Relaxed structures from a DFT study of B on Si's site next to a vacancy of O in SiO2 (P3221)

They can include metastable forms and reference structures, such as a clean host or a free molecule. Learned potentials proposed many of the starting structures, and made any amorphous part.

A periodic cell (BO95Si47, charge +1), relaxed in HSE06:
143
Lattice="-12.4556 4.3147 0 -2.4911 -12.9442 0 7.4733 4.3147 10.9336" pbc="T T T"
Si -11.118 -2.098 0.017
Si -6.082 -2.14 0.026
Si -1.144 -2.087 0.061
O -2.245 -6.319 0.451
O -4.711 -10.441 0.647
O -12.187 2.774 0.569
O -7.213 -6.157 0.668
O -12.21 -6.026 0.712
O -4.582 -2.011 0.698
O -9.67 -1.865 0.675
O -7.246 2.476 0.826
O -9.769 1.742 1.013
O -2.223 -11.145 1.108
O -4.726 -6.887 1.09
O -9.719 -6.805 1.102
O -4.711 1.835 1.145
O -7.151 -2.485 1.184
O -12.203 -2.435 1.171
O -1.97 -2.689 1.507
Si -1.252 -6.546 1.696
Si -11.142 2.197 1.683
Si -3.646 -10.837 1.789
Si -6.145 -6.589 1.795
Si -11.126 -6.489 1.817
Si -8.613 -2.217 1.84
Si -6.117 2.058 1.898
Si -3.642 -2.279 1.959
O 0.502 -3.406 2.265
O -11.61 -7.847 2.535
O -6.631 -7.912 2.568
O -1.666 -7.794 2.602
O -1.379 -5.182 2.589
O -6.506 0.68 2.641
O -1.647 0.772 2.552
Si -1.012 -3.651 2.711
O -4.025 -3.621 2.72
O -9.109 -3.512 2.652
O -3.524 -9.64 2.854
O -5.977 -5.383 2.857
O -10.975 -5.321 2.917
O 1.508 -1.058 2.859
O -8.525 -0.974 2.855
O -3.499 -1.01 2.906
O -5.999 3.231 2.992
Si -2.617 -8.574 3.647
Si -10.057 4.373 3.618
Si -7.577 -8.586 3.686
Si -10.072 -4.251 3.713
Si -5.106 -4.346 3.709
Si -7.569 0.029 3.668
Si -2.607 0.126 3.664
O -1.36 -3.045 4.128
O -6.059 -3.209 4.315
O 1.395 1.112 4.301
O -8.494 1.177 4.31
O -3.571 1.205 4.35
O -8.54 -7.485 4.355
O -3.601 -7.535 4.379
O -11.058 -3.232 4.501
O -1.7 -9.315 4.744
O -9.152 -4.983 4.817
O -6.79 -0.753 4.843
O -1.709 -0.569 4.808
O -9.154 3.676 4.754
O -4.169 3.704 4.841
O -4.263 -5.054 4.875
Si -1.293 -2.01 5.392
Si -8.67 2.304 5.448
Si 1.268 2.255 5.432
Si -8.672 -6.357 5.497
Si -3.73 -6.426 5.539
Si -6.26 -2.125 5.497
Si -3.702 2.323 5.519
B 1.383 -7 5.753
O 0.181 -1.948 6.014
O 2.702 2.498 6.127
O -2.304 -6.161 6.223
O -7.247 -6.101 6.204
O -4.852 -1.827 6.221
O -7.276 2.571 6.206
O -2.284 2.565 6.241
O 2.546 -6.598 6.339
O 0.207 -6.828 6.398
O -2.332 -2.518 6.501
O 2.685 -2.519 6.51
O 0.203 1.766 6.538
O -7.312 -2.723 6.559
O -4.786 1.82 6.602
O -7.254 6.115 6.608
O -4.785 -6.923 6.652
Si -1.139 -6.618 7.239
Si 1.248 -2.277 7.189
Si -6.204 -6.588 7.331
Si -3.725 -2.279 7.282
Si 3.752 2.049 7.262
Si -6.218 2.051 7.306
Si -1.183 2.054 7.306
Si -8.691 -2.507 7.36
O -1.541 -7.998 7.98
O -4.143 -3.664 7.984
O 0.808 -3.609 7.967
O -6.722 0.667 7.953
O -1.707 0.699 7.997
O 3.274 0.696 7.985
O -4.278 5.029 8.044
O 1.334 -1.054 8.242
O 3.46 -8.127 8.276
O 3.918 -5.536 8.311
O -0.98 -5.472 8.362
O -3.548 -1.131 8.396
O -0.936 3.168 8.445
O 3.845 3.231 8.361
O -6.027 -5.443 8.452
O -6.081 3.168 8.47
Si -7.643 -0.101 9.033
Si 2.321 -0.061 9.04
Si -5.043 -4.358 9.125
Si -0.101 -4.334 9.081
Si -2.613 -0.031 9.112
Si 0.042 4.255 9.121
Si 2.28 -8.714 9.206
Si -5.117 4.249 9.162
O 3.777 -3.394 9.724
O 1.385 -7.535 9.821
O -1.069 -3.264 9.801
O -5.947 -3.256 9.867
O -3.57 1.023 9.872
O 1.431 0.999 9.866
O -0.883 5.35 9.852
O -6.044 5.297 10.009
O 3.256 -0.85 10.09
O -4.069 -5.072 10.195
O 0.842 -4.998 10.21
O -6.678 -0.749 10.153
O -1.633 -0.724 10.186
O -4.103 3.572 10.206
O 1.006 3.556 10.225
O 5.421 3.406 10.459
Si 3.736 -2.208 10.805
Si 1.31 -6.356 10.927
Si -6.135 -2.055 10.922
Si -1.173 -2.088 10.904
Si -1.116 6.518 10.928

A periodic cell (BO95Si47, net moment 1 μB), relaxed in HSE06:
143
Lattice="-12.4556 4.3147 0 -2.4911 -12.9442 0 7.4733 4.3147 10.9336" pbc="T T T"
Si -3.668 -6.432 0.018
Si -6.167 -2.071 0.001
Si -11.168 -2.047 0
Si -1.196 -2.039 0.027
Si -8.668 2.264 0.001
O -12.361 -6.117 0.638
O -4.758 -10.383 0.701
O -7.305 -6.133 0.738
O -9.744 -1.786 0.706
O -4.757 -1.772 0.721
O -12.226 2.539 0.729
O -7.249 2.537 0.712
O -2.285 -6.095 0.767
O -9.839 -6.827 1.018
O -4.793 -6.848 1.094
O -12.241 -2.51 1.112
O -7.251 -2.523 1.106
O -2.264 -2.488 1.146
O -9.735 1.8 1.116
O -4.757 1.811 1.096
Si -11.257 -6.547 1.732
Si -3.698 -10.893 1.819
Si -6.203 -6.591 1.821
Si -8.672 -2.258 1.815
Si -3.699 -2.26 1.835
Si -11.152 2.061 1.833
Si -6.176 2.057 1.816
Si -1.194 -6.571 1.851
O -6.667 -7.957 2.534
O -11.7 -7.895 2.494
O -4.183 -3.65 2.486
O -9.159 -3.624 2.511
O 0.825 -3.622 2.531
O -6.654 0.683 2.507
O -1.77 0.693 2.504
O -1.681 -7.925 2.569
O -11.091 -5.368 2.829
O -6.055 -5.436 2.937
O -8.527 -1.108 2.936
O -3.545 -9.744 2.957
O -1.037 -5.42 2.967
O -3.589 -1.141 2.991
O 1.441 -1.107 2.959
O -6.045 3.196 2.95
Si -10.128 -4.324 3.595
Si -5.101 -4.334 3.621
Si -7.579 -0.009 3.634
Si -10.07 4.319 3.644
Si -7.594 -8.649 3.656
Si -2.614 -8.638 3.672
Si -0.099 -4.313 3.658
Si -2.649 -0.015 3.655
O -11.027 -3.209 4.335
O -6.023 -3.221 4.329
O -8.51 1.095 4.345
O -8.523 -7.552 4.375
O -3.572 -7.563 4.398
O -1.045 -3.212 4.354
O -3.585 1.07 4.386
O 1.447 1.081 4.387
O -9.217 -5.059 4.704
O -4.151 -5.02 4.727
O -6.641 -0.704 4.747
O -1.658 -0.682 4.738
O -9.088 3.625 4.724
O -1.67 -9.337 4.776
O 0.844 -4.999 4.772
O -4.165 3.603 4.766
Si -6.161 -2.072 5.449
Si -8.681 -6.373 5.461
Si -3.695 -6.369 5.477
Si 1.31 -6.378 5.466
Si -1.172 -2.039 5.451
Si -3.68 2.248 5.481
Si -8.636 2.259 5.455
Si 1.31 2.25 5.489
O 0.254 -1.774 6.144
O -2.238 2.52 6.144
O -7.269 -6.053 6.174
O -2.266 -6.112 6.171
O -9.728 -1.811 6.191
O -4.744 -1.81 6.171
O -7.22 2.486 6.186
O 2.732 2.526 6.19
O -4.777 -6.76 6.609
O 0.228 -6.841 6.568
O -7.235 -2.55 6.55
O -2.233 -2.481 6.58
O 2.735 -2.497 6.564
O -4.721 1.807 6.629
O 0.245 1.795 6.611
O -7.238 6.111 6.596
Si -1.191 -6.573 7.279
Si -6.203 -6.483 7.309
Si -8.64 -2.279 7.288
Si -3.661 -2.252 7.28
Si 1.309 -2.248 7.266
Si -6.155 2.059 7.32
Si -1.191 2.068 7.283
Si 3.798 2.058 7.306
O 3.323 -7.956 7.993
O -1.675 -7.932 7.994
O -4.096 -3.633 7.983
O 0.821 -3.615 7.965
O -1.697 0.709 7.98
O 3.315 0.69 8
O -4.186 5.102 8.034
O -6.605 0.7 8.056
O 4.002 -5.45 8.408
O -1.052 -5.41 8.387
O -6.074 -5.301 8.408
O -3.56 -1.098 8.409
O 1.425 -1.097 8.387
O -1.076 3.231 8.393
O 3.934 3.209 8.428
O -6.036 3.253 8.398
Si 2.383 -8.625 9.118
Si -5.067 -4.253 9.113
Si -0.117 -4.302 9.084
Si -2.618 0.015 9.102
Si 2.393 -0.033 9.108
Si -5.107 4.35 9.123
Si -0.119 4.314 9.105
Si -7.493 -0.082 9.157
O 1.447 -7.509 9.806
O -1.058 -3.197 9.781
O -5.899 -3.042 9.789
O -3.56 1.104 9.822
O -1.044 5.416 9.828
O 4.022 -3.345 9.933
O 1.477 1.055 9.861
O -6.058 5.421 9.859
O -4.182 -5.007 10.228
O 0.813 -4.991 10.207
O -6.516 -0.805 10.226
O 3.344 -0.793 10.161
O -1.665 -0.675 10.203
O -4.165 3.631 10.218
O 0.819 3.588 10.197
O 5.805 3.639 10.246
B -5.758 -1.898 10.528
Si 1.299 -6.351 10.918
Si -1.227 -2.055 10.907

A periodic cell (BO95Si47, charge -1), relaxed in HSE06:
143
Lattice="-12.4556 4.3147 0 -2.4911 -12.9442 0 7.4733 4.3147 10.9336" pbc="T T T"
Si -6.128 -10.728 0.011
Si -8.843 -6.423 0
Si -6.155 -2.053 0.001
Si -8.664 2.301 0.026
B -13.936 -6.483 0.142
O -4.678 -10.502 0.632
O -9.708 -1.752 0.716
O -4.746 -1.737 0.711
O -12.199 2.47 0.712
O -7.226 2.558 0.716
O -2.37 -6.15 0.804
O -10.125 -6.787 0.885
O -4.928 -6.844 0.932
O -7.515 -6.216 0.886
O -12.772 -6.278 0.984
O -2.255 -2.554 1.037
O -7.227 -2.543 1.105
O -12.25 -2.367 1.069
O -4.727 1.798 1.136
O -9.697 1.774 1.153
Si -3.325 -10.933 1.505
Si -11.449 -6.562 1.795
Si -6.25 -6.589 1.806
Si -1.194 -6.497 1.843
Si -8.649 -2.268 1.814
Si -3.631 -2.189 1.787
Si -11.123 2.063 1.845
Si -6.152 2.082 1.825
O -1.388 0.714 2.439
O -9.167 -3.627 2.497
O -4.137 -3.516 2.54
O -6.667 0.731 2.543
O -6.566 -7.941 2.621
O 0.855 -3.588 2.601
O -3.293 -9.738 2.675
O -11.571 -7.912 2.687
O -1.516 -7.829 2.66
O -6.003 -5.367 2.827
O -11.128 -5.343 2.827
O -3.388 -0.986 2.822
O -1.092 -5.287 2.9
O -8.498 -1.122 2.934
O 1.476 -1.086 2.947
O -6.01 3.242 2.938
Si -2.408 0.099 3.522
Si -2.532 -8.672 3.58
Si -10.153 -4.318 3.578
Si -5.057 -4.314 3.59
Si -7.574 -0.016 3.645
Si -7.56 -8.63 3.683
Si -0.136 -4.262 3.677
Si -10.037 4.279 3.726
O -3.377 1.199 4.218
O -3.557 -7.654 4.341
O -11.037 -3.182 4.306
O -8.491 -7.511 4.364
O -6.009 -3.277 4.369
O -1.075 -3.171 4.391
O -8.534 1.028 4.402
O 1.448 1.005 4.481
O -4.09 -5.083 4.621
O -1.652 -9.383 4.733
O -9.243 -5.038 4.701
O -6.617 -0.736 4.722
O -1.636 -0.646 4.745
O 0.754 -5.008 4.794
O -9.101 3.541 4.819
O -4.2 3.604 4.834
Si -3.676 -6.433 5.397
Si -3.648 2.217 5.436
Si 1.278 -6.378 5.457
Si -8.672 -6.34 5.453
Si -6.186 -2.102 5.456
Si -1.239 -2.011 5.501
Si -8.667 2.167 5.537
Si 1.32 2.243 5.5
O -2.258 -6.176 6.126
O -7.269 -5.989 6.168
O -9.761 -1.789 6.164
O -4.797 -1.814 6.2
O 0.172 -1.777 6.244
O -2.262 2.526 6.197
O 2.752 2.545 6.177
O -7.261 2.34 6.298
O -4.78 -6.732 6.534
O -7.293 -2.569 6.523
O -4.734 1.639 6.492
O 0.228 -6.876 6.576
O 2.657 -2.575 6.598
O -2.334 -2.483 6.6
O -7.221 6.106 6.581
O 0.259 1.863 6.652
Si -1.2 -6.601 7.267
Si -6.18 -6.439 7.282
Si -8.683 -2.255 7.273
Si 1.257 -2.268 7.327
Si -6.091 1.92 7.335
Si 3.81 2.048 7.284
Si -1.185 2.106 7.314
Si -3.744 -2.204 7.352
O 3.304 0.672 7.948
O -4.15 5.109 7.946
O -1.676 -7.955 7.995
O 3.265 -7.925 7.982
O 0.767 -3.618 8.044
O -1.632 0.74 8.025
O -4.279 -3.453 8.205
O -6.484 0.602 8.172
O 3.967 -5.399 8.348
O -5.878 3.167 8.344
O -1.081 -5.434 8.373
O -6.064 -5.308 8.422
O 1.432 -1.106 8.431
O -3.574 -0.971 8.365
O 3.947 3.168 8.43
O -1.107 3.271 8.426
Si -5.026 4.336 9.049
Si 2.382 -8.649 9.117
Si -0.154 -4.358 9.138
Si -2.592 0.046 9.112
Si 2.405 -0.012 9.097
Si -0.13 4.341 9.128
Si -7.507 -0.132 9.22
Si -5.249 -4.191 9.294
O 1.405 -7.598 9.84
O 4 -3.272 9.821
O 1.499 1.097 9.835
O -6.007 5.384 9.783
O -1.028 5.473 9.829
O -1.116 -3.291 9.866
O -3.51 1.139 9.853
O -6.251 -3.254 10.105
O 0.802 -5.071 10.218
O -1.646 -0.717 10.166
O 3.379 -0.724 10.161
O 0.793 3.609 10.228
O 5.854 3.601 10.194
O -4.048 3.693 10.161
O -4.241 -4.982 10.3
O -6.759 -0.919 10.374
Si 3.762 -2.11 10.897
Si 6.323 2.232 10.898
Si -3.651 2.332 10.922

A periodic cell (BO95Si47, charge +1), relaxed in DD-r2SCAN (41.7% exact exchange):
143
Lattice="-12.2604 4.2471 0 -2.4521 -12.7414 0 7.3562 4.2471 10.7833" pbc="T T T"
Si -6 -2.07 0.017
Si -10.946 -2.026 0.015
Si -1.129 -2.021 0.058
O -2.175 -6.206 0.41
O -4.592 -10.27 0.6
O -7.056 -6.044 0.624
O -11.973 -5.926 0.647
O -4.499 -1.958 0.649
O -9.493 -1.808 0.635
O -11.97 2.713 0.562
O -7.079 2.453 0.755
O -2.142 -10.953 1.138
O -4.611 -6.769 1.114
O -9.523 -6.693 1.125
O -9.569 1.73 1.057
O -7.022 -2.456 1.188
O -11.983 -2.398 1.185
O -4.588 1.816 1.17
O -1.941 -2.647 1.482
Si -1.229 -6.462 1.67
Si -10.958 2.139 1.688
Si -3.582 -10.684 1.769
Si -6.043 -6.501 1.775
Si -10.949 -6.411 1.783
Si -8.484 -2.202 1.813
Si -3.598 -2.252 1.915
Si -6.013 2.014 1.865
O 0.491 -3.395 2.229
O -11.467 -7.772 2.441
O -6.562 -7.828 2.49
O -1.671 -7.721 2.524
O -1.641 0.716 2.478
O -1.392 -5.126 2.577
O -4 -3.596 2.635
O -9.022 -3.501 2.563
O -6.44 0.636 2.554
Si -1.012 -3.611 2.678
O -3.513 -9.529 2.868
O -10.854 -5.288 2.918
O -5.923 -5.338 2.872
O 1.436 -1.071 2.878
O -8.418 -1.008 2.867
O -3.479 -1.023 2.894
O -5.943 3.146 2.988
Si -7.494 -8.448 3.633
Si -2.617 -8.432 3.602
Si -7.479 0.037 3.616
Si -2.595 0.123 3.609
Si -9.933 4.317 3.57
Si -5.061 -4.265 3.662
Si -9.966 -4.186 3.658
O -1.354 -2.975 4.07
O -5.997 -3.108 4.225
O -8.388 1.206 4.21
O 1.356 1.159 4.21
O -3.583 -7.356 4.276
O -8.439 -7.326 4.262
O -3.538 1.227 4.253
O -10.941 -3.15 4.412
O -1.713 -9.111 4.732
O -9.032 3.672 4.721
O -9.046 -4.861 4.782
O -4.216 -4.912 4.846
O -6.695 -0.68 4.814
O -1.71 -0.534 4.769
O -4.132 3.688 4.804
Si -1.256 -1.959 5.329
Si -8.533 -6.228 5.42
Si -6.142 -2.049 5.422
Si -8.523 2.302 5.368
Si -3.633 2.312 5.439
Si 1.259 2.262 5.367
Si -3.662 -6.284 5.46
B 1.383 -6.858 5.656
O 0.225 -1.891 5.901
O 2.704 2.489 6.017
O -2.216 -6.054 6.084
O -7.095 -5.992 6.077
O -9.68 -2.211 6.15
O -4.713 -1.783 6.084
O -7.111 2.538 6.074
O -2.201 2.533 6.109
O 0.274 -6.713 6.402
O -7.136 -2.649 6.522
O -2.239 -2.478 6.466
O 2.688 -2.465 6.458
O 0.25 1.743 6.495
O -4.664 1.791 6.547
O -4.666 -6.795 6.595
O -7.101 6.029 6.559
Si -1.117 -6.525 7.146
Si 1.239 -2.26 7.094
Si -6.102 -6.496 7.226
Si -8.548 -2.464 7.245
Si -3.653 -2.258 7.185
Si -6.108 2.002 7.2
Si -1.157 2.006 7.205
Si 3.699 1.998 7.167
O -1.561 -7.903 7.833
O -4.116 -3.638 7.839
O 0.765 -3.602 7.805
O -6.642 0.625 7.805
O 3.189 0.635 7.818
O -1.708 0.653 7.845
O -4.236 4.915 7.885
O 3.348 -8.027 8.096
O 3.812 -5.47 8.241
O 1.283 -1.089 8.188
O -1.012 -5.415 8.296
O -3.523 -1.146 8.325
O 3.749 3.121 8.314
O -5.973 -5.388 8.373
O -6.016 3.09 8.378
O -0.967 3.09 8.366
Si -7.563 -0.08 8.91
Si 2.251 -0.05 8.918
Si -5.012 -4.275 8.999
Si -0.132 -4.259 8.954
Si -2.604 -0.018 8.988
Si -5.076 4.197 9.027
Si -0.011 4.205 8.995
Si 2.211 -8.57 9.081
O 3.681 -3.27 9.547
O -1.074 -3.155 9.627
O 1.333 -7.375 9.653
O -5.911 -3.147 9.679
O -3.544 1.069 9.692
O 1.372 1.052 9.672
O -0.925 5.328 9.667
O -5.994 5.275 9.816
O 3.177 -0.764 10.011
O -4.055 -4.929 10.104
O 0.804 -4.871 10.102
O -6.616 -0.675 10.059
O -1.638 -0.655 10.091
O -4.083 3.577 10.109
O 0.937 3.563 10.128
O 5.347 3.43 10.35
Si 3.681 -2.131 10.66
Si 1.301 -6.226 10.776
Si -6.039 -1.984 10.768
Si -1.144 -2.02 10.755
Si -1.099 6.458 10.778

A periodic cell (BO95Si47, net moment 1 μB), relaxed in DD-r2SCAN (41.7% exact exchange):
143
Lattice="-12.2604 4.2471 0 -2.4521 -12.7414 0 7.3562 4.2471 10.7833" pbc="T T T"
Si -3.589 -6.3 0.02
Si -10.97 -1.989 0.005
Si -6.053 -2.013 0.005
Si -1.162 -1.989 0.027
Si -8.513 2.252 0.006
O -4.62 -10.231 0.648
O -12.122 -6.02 0.596
O -7.133 -6.033 0.688
O -2.185 -5.995 0.714
O -9.531 -1.754 0.657
O -4.627 -1.745 0.672
O -11.982 2.494 0.677
O -7.079 2.493 0.666
O -9.636 -6.714 1.05
O -4.656 -6.738 1.129
O -11.986 -2.467 1.147
O -7.08 -2.487 1.137
O -9.528 1.771 1.145
O -4.623 1.782 1.126
O -2.174 -2.455 1.174
Si -11.07 -6.466 1.713
Si -3.609 -10.748 1.787
Si -6.085 -6.506 1.8
Si -1.152 -6.486 1.83
Si -8.516 -2.245 1.793
Si -3.621 -2.244 1.813
Si -10.961 2.005 1.809
Si -6.057 2.002 1.795
O -11.536 -7.818 2.426
O -9.038 -3.607 2.44
O -4.134 -3.626 2.425
O -6.563 0.631 2.443
O -1.743 0.641 2.432
O -6.579 -7.872 2.463
O -1.671 -7.839 2.498
O 0.793 -3.607 2.463
O -10.947 -5.323 2.834
O -3.504 -9.63 2.944
O -5.981 -5.385 2.938
O -8.413 -1.129 2.937
O -5.969 3.108 2.949
O -1.046 -5.371 2.97
O -3.548 -1.151 2.98
O 1.392 -1.128 2.956
Si -9.997 -4.252 3.549
Si -7.498 -8.508 3.607
Si -2.597 -8.499 3.62
Si -5.046 -4.26 3.577
Si -0.123 -4.241 3.613
Si -7.484 -0.006 3.589
Si -2.623 -0.006 3.602
Si -9.941 4.251 3.597
O -10.882 -3.111 4.236
O -5.956 -3.126 4.235
O -8.402 1.121 4.249
O -8.414 -7.384 4.27
O -3.542 -7.4 4.295
O -1.052 -3.115 4.26
O -3.543 1.109 4.277
O 1.394 1.109 4.284
O -9.097 -4.928 4.687
O -4.109 -4.893 4.708
O -6.56 -0.647 4.729
O -1.656 -0.623 4.717
O -8.975 3.611 4.703
O -4.121 3.599 4.746
O -1.67 -9.145 4.752
O 0.808 -4.874 4.752
Si 1.303 -6.253 5.393
Si -8.532 -6.246 5.387
Si -3.624 -6.246 5.404
Si -6.05 -2.014 5.38
Si -1.14 -1.979 5.382
Si -8.488 2.246 5.384
Si -3.605 2.242 5.404
Si 1.301 2.24 5.413
O 0.299 -1.741 6.029
O -2.155 2.488 6.027
O -7.108 -5.954 6.055
O -2.183 -6.017 6.053
O -9.526 -1.783 6.067
O -4.619 -1.777 6.051
O -7.058 2.454 6.063
O 2.737 2.488 6.064
O 0.273 -6.737 6.519
O -7.069 -2.511 6.507
O 2.741 -2.463 6.518
O -2.149 -2.44 6.535
O -7.077 6.011 6.542
O -4.655 -6.661 6.556
O -4.598 1.774 6.567
O 0.288 1.765 6.558
Si -1.158 -6.495 7.184
Si -6.092 -6.406 7.21
Si -8.492 -2.269 7.19
Si -3.589 -2.237 7.186
Si 1.302 -2.238 7.171
Si -6.042 1.999 7.215
Si -1.158 2.013 7.185
Si 3.751 2.001 7.203
O -1.671 -7.854 7.849
O -9.013 -3.63 7.846
O -4.058 -3.613 7.846
O 0.783 -3.603 7.82
O 3.238 0.634 7.847
O -1.693 0.655 7.83
O -6.524 0.636 7.894
O -4.143 4.976 7.885
O -1.059 -5.37 8.318
O 3.905 -5.407 8.335
O -6 -5.262 8.334
O -3.53 -1.118 8.337
O 1.381 -1.128 8.319
O -5.96 3.149 8.326
O -1.081 3.135 8.323
O 3.845 3.115 8.349
Si 2.318 -8.495 8.993
Si -5.014 -4.187 8.997
Si -0.138 -4.238 8.965
Si -7.404 -0.08 9.027
Si -2.601 0.016 8.979
Si 2.329 -0.029 8.984
Si -0.144 4.246 8.986
Si -5.052 4.276 9
O 1.399 -7.357 9.635
O -1.064 -3.112 9.617
O -5.841 -2.965 9.627
O 3.937 -3.242 9.75
O -3.526 1.129 9.654
O 1.425 1.088 9.68
O -5.991 5.371 9.685
O -1.055 5.374 9.656
O -4.13 -4.883 10.133
O 0.786 -4.873 10.107
O -6.428 -0.75 10.115
O 3.27 -0.723 10.072
O -1.656 -0.622 10.1
O -4.117 3.619 10.122
O 0.784 3.582 10.107
O 5.691 3.618 10.142
B -5.671 -1.843 10.376
Si 1.301 -6.232 10.771
Si -1.189 -2 10.761

A periodic cell (BO95Si47, charge -1), relaxed in DD-r2SCAN (41.7% exact exchange):
143
Lattice="-12.2604 4.2471 0 -2.4521 -12.7414 0 7.3562 4.2471 10.7833" pbc="T T T"
Si -6.034 -10.532 0.014
Si -6.042 -2 0.007
Si -8.519 2.281 0.022
B -13.73 -6.376 0.15
O -4.58 -10.323 0.596
O -2.232 -6.026 0.721
O -9.481 -1.717 0.658
O -4.612 -1.717 0.657
O -11.959 2.45 0.667
O -7.073 2.512 0.672
O -7.302 -6.108 0.796
O -9.892 -6.659 0.932
O -12.531 -6.204 0.935
O -4.747 -6.73 1.013
O -7.053 -2.505 1.145
O -2.16 -2.523 1.077
O -11.97 -2.333 1.114
O -9.505 1.739 1.167
O -4.618 1.753 1.156
Si -3.275 -10.786 1.49
Si -11.248 -6.492 1.78
Si -6.121 -6.512 1.79
Si -1.137 -6.423 1.812
Si -8.494 -2.258 1.794
Si -3.559 -2.19 1.768
Si -10.938 2.005 1.819
Si -6.052 2.014 1.803
O -9.057 -3.614 2.419
O -1.403 0.649 2.358
O -6.504 -7.873 2.531
O -1.521 -7.77 2.544
O 0.805 -3.583 2.512
O -4.104 -3.522 2.457
O -6.59 0.661 2.468
O -11.389 -7.863 2.611
O -3.266 -9.652 2.698
O -3.366 -1.026 2.84
O -10.986 -5.313 2.856
O -5.946 -5.338 2.863
O -1.091 -5.275 2.924
O -8.396 -1.156 2.947
O -5.951 3.133 2.945
O 1.432 -1.125 2.957
Si -2.514 -8.537 3.527
Si -10.02 -4.252 3.536
Si -2.396 0.088 3.476
Si -7.475 -8.505 3.631
Si -5.011 -4.245 3.553
Si -0.154 -4.203 3.631
Si -7.491 -0.017 3.603
Si -9.899 4.204 3.68
O -3.345 1.21 4.133
O -3.517 -7.479 4.228
O -10.889 -3.093 4.217
O -8.385 -7.359 4.265
O -5.943 -3.165 4.268
O -1.081 -3.09 4.298
O -8.432 1.068 4.296
O 1.409 1.052 4.35
O -4.054 -4.946 4.622
O -1.643 -9.173 4.715
O -9.106 -4.913 4.677
O -6.553 -0.669 4.72
O -1.614 -0.595 4.712
O 0.744 -4.881 4.77
O -8.994 3.533 4.821
O -4.155 3.582 4.798
Si -3.6 -6.308 5.325
Si 1.281 -6.253 5.386
Si -8.518 -6.22 5.378
Si -6.072 -2.036 5.393
Si -1.196 -1.96 5.427
Si -3.569 2.208 5.362
Si 1.32 2.238 5.415
Si -8.514 2.155 5.469
O -2.169 -6.082 6.007
O -7.098 -5.903 6.043
O -9.545 -1.767 6.04
O -4.662 -1.772 6.076
O 0.234 -1.758 6.115
O -2.163 2.508 6.062
O 2.762 2.502 6.051
O -7.088 2.305 6.168
O 0.279 -6.759 6.529
O -4.649 -6.649 6.485
O -7.113 -2.529 6.497
O -4.595 1.62 6.453
O -7.057 6.013 6.53
O 2.678 -2.553 6.563
O -2.241 -2.436 6.553
O 0.309 1.825 6.585
Si -1.164 -6.521 7.172
Si -6.064 -6.375 7.181
Si 1.259 -2.264 7.23
Si -8.527 -2.246 7.184
Si -5.975 1.868 7.242
Si -1.144 2.05 7.201
Si 3.766 1.995 7.186
Si -3.668 -2.189 7.255
O 3.196 -7.849 7.838
O 3.232 0.625 7.81
O -1.637 0.68 7.845
O -4.103 4.974 7.797
O -1.665 -7.875 7.853
O 0.736 -3.613 7.896
O -4.24 -3.447 8.043
O -6.403 0.544 8.024
O -1.095 -5.39 8.303
O 3.866 -5.356 8.284
O -5.99 -5.283 8.345
O -3.54 -1.004 8.312
O -5.812 3.076 8.287
O 3.854 3.085 8.35
O -1.098 3.165 8.349
O 1.389 -1.133 8.355
Si -4.973 4.271 8.933
Si 2.311 -8.509 8.995
Si -0.186 -4.284 9.016
Si 2.337 -0.009 8.976
Si -2.572 0.059 8.98
Si -0.148 4.268 9.006
Si -7.416 -0.13 9.102
Si -5.193 -4.132 9.162
O -5.936 5.354 9.609
O 1.354 -7.421 9.66
O -1.13 -3.176 9.673
O 3.92 -3.174 9.653
O 1.438 1.12 9.661
O -3.468 1.19 9.66
O -1.04 5.419 9.653
O -6.192 -3.173 9.921
O 0.748 -4.938 10.135
O 3.295 -0.665 10.071
O -1.629 -0.63 10.067
O 0.764 3.596 10.137
O 5.719 3.59 10.106
O -4.01 3.694 10.077
O -4.191 -4.865 10.196
O -6.679 -0.863 10.28
Si -1.316 -2.029 10.776
Si 3.741 -2.042 10.755
Si 6.236 2.226 10.754
Si -3.561 2.331 10.773
